Relaxed surfaces of Sr2Fe2O5 (Pbam)

Miller indices refer to the conventional cell with roughly a = 5.6 Å, b = 10.9 Å, c = 3.9 Å. A slab's termination, or an adsorbate's site, needn't be the most stable one. Unless it was free, the lattice is the bulk crystal's, which may come from another functional.

A (010) slab (8 Fe, 20 O and 8 Sr atoms), relaxed in r2SCAN:
36
Lattice="5.5889 0 0 0 7.5364 0 0 0 26.3707" pbc="T T F"
O 0.281 5.652 7.996
O 3.903 0.079 8.735
O 3.903 3.689 8.735
Fe 4.331 5.652 8.957
Fe 4.052 1.884 9.171
Sr 1.288 3.86 9.168
Sr 1.288 7.445 9.168
O 2.6 5.652 10.302
O 2.614 1.884 10.372
O 5.479 1.884 10.392
O 5.354 5.652 10.655
Fe 1.392 1.884 11.783
Sr 4.043 3.799 11.752
Fe 1.389 5.652 11.768
Sr 4.043 7.505 11.752
O 1.055 0.026 12.093
O 1.055 3.742 12.093
O 2.818 1.884 13.185
O 2.771 5.652 13.185
O 4.534 3.794 14.277
O 4.534 7.51 14.277
Sr 1.546 0.031 14.618
Fe 4.2 1.884 14.603
Sr 1.546 3.737 14.618
Fe 4.197 5.652 14.588
O 0.235 1.884 15.716
O 0.11 5.652 15.979
O 2.975 5.652 15.999
O 2.989 1.884 16.069
Sr 4.3 0.092 17.203
Sr 4.3 3.677 17.203
Fe 1.537 5.652 17.2
Fe 1.257 1.884 17.413
O 1.686 3.847 17.636
O 1.686 7.458 17.636
O 5.308 1.884 18.374

A (010) slab (16 Fe, 40 O and 16 Sr atoms), relaxed in r2SCAN:
72
Lattice="7.5364 0 0 0 10.9707 0 0 0 26.5777" pbc="T T F"
O 5.652 7.983 7.985
O 5.652 0.305 8.093
O 1.884 7.791 8.074
O 3.77 4.201 8.684
O 7.535 4.201 8.684
Fe 5.652 9.584 8.82
Sr 3.837 1.353 9.029
Sr 7.467 1.353 9.029
Sr 3.834 6.93 9.062
Sr 7.47 6.93 9.062
Fe 1.884 9.263 9.121
Fe 1.884 4.141 9.193
Fe 5.652 4.149 9.181
O 0.162 9.921 9.384
O 3.606 9.921 9.384
O 1.884 2.539 10.144
O 5.652 2.616 10.227
O 5.652 5.484 10.483
O 1.884 5.406 10.56
O 5.652 8.443 10.723
O 1.884 8.333 10.807
O 3.779 1.141 11.581
O 7.526 1.141 11.581
Sr 3.774 4.081 11.79
Sr 7.53 4.081 11.79
Fe 1.884 1.428 11.902
Fe 5.652 1.443 11.939
Fe 1.884 6.878 11.908
Fe 5.652 6.973 11.857
Sr 3.774 9.584 11.958
Sr 7.531 9.584 11.958
O 3.785 6.57 12.214
O 7.52 6.57 12.214
O 1.884 2.906 13.038
O 5.652 2.947 13.041
O 5.652 0.016 13.315
O 1.884 10.955 13.263
O 1.884 8.024 13.537
O 5.652 8.065 13.54
O 0.016 4.401 14.364
O 3.752 4.401 14.364
Sr 0.005 1.387 14.62
Sr 3.763 1.387 14.62
Fe 1.884 9.528 14.638
Fe 1.884 3.998 14.721
Fe 5.652 4.092 14.67
Fe 5.652 9.543 14.676
Sr 0.006 6.89 14.788
Sr 3.762 6.89 14.788
O 0.011 9.83 14.997
O 3.757 9.83 14.997
O 5.652 2.637 15.771
O 1.884 2.528 15.855
O 5.652 5.565 16.018
O 1.884 5.487 16.095
O 1.884 8.355 16.351
O 5.652 8.432 16.434
O 3.93 1.05 17.194
O 7.374 1.05 17.194
Fe 1.884 6.822 17.396
Fe 5.652 6.83 17.385
Fe 5.652 1.708 17.457
Sr 0.066 4.04 17.515
Sr 3.702 4.04 17.515
Sr 0.069 9.618 17.548
Sr 3.699 9.618 17.548
Fe 1.884 1.387 17.757
O 0.001 6.77 17.894
O 3.767 6.77 17.894
O 5.652 3.179 18.504
O 1.884 10.666 18.485
O 1.884 2.988 18.592
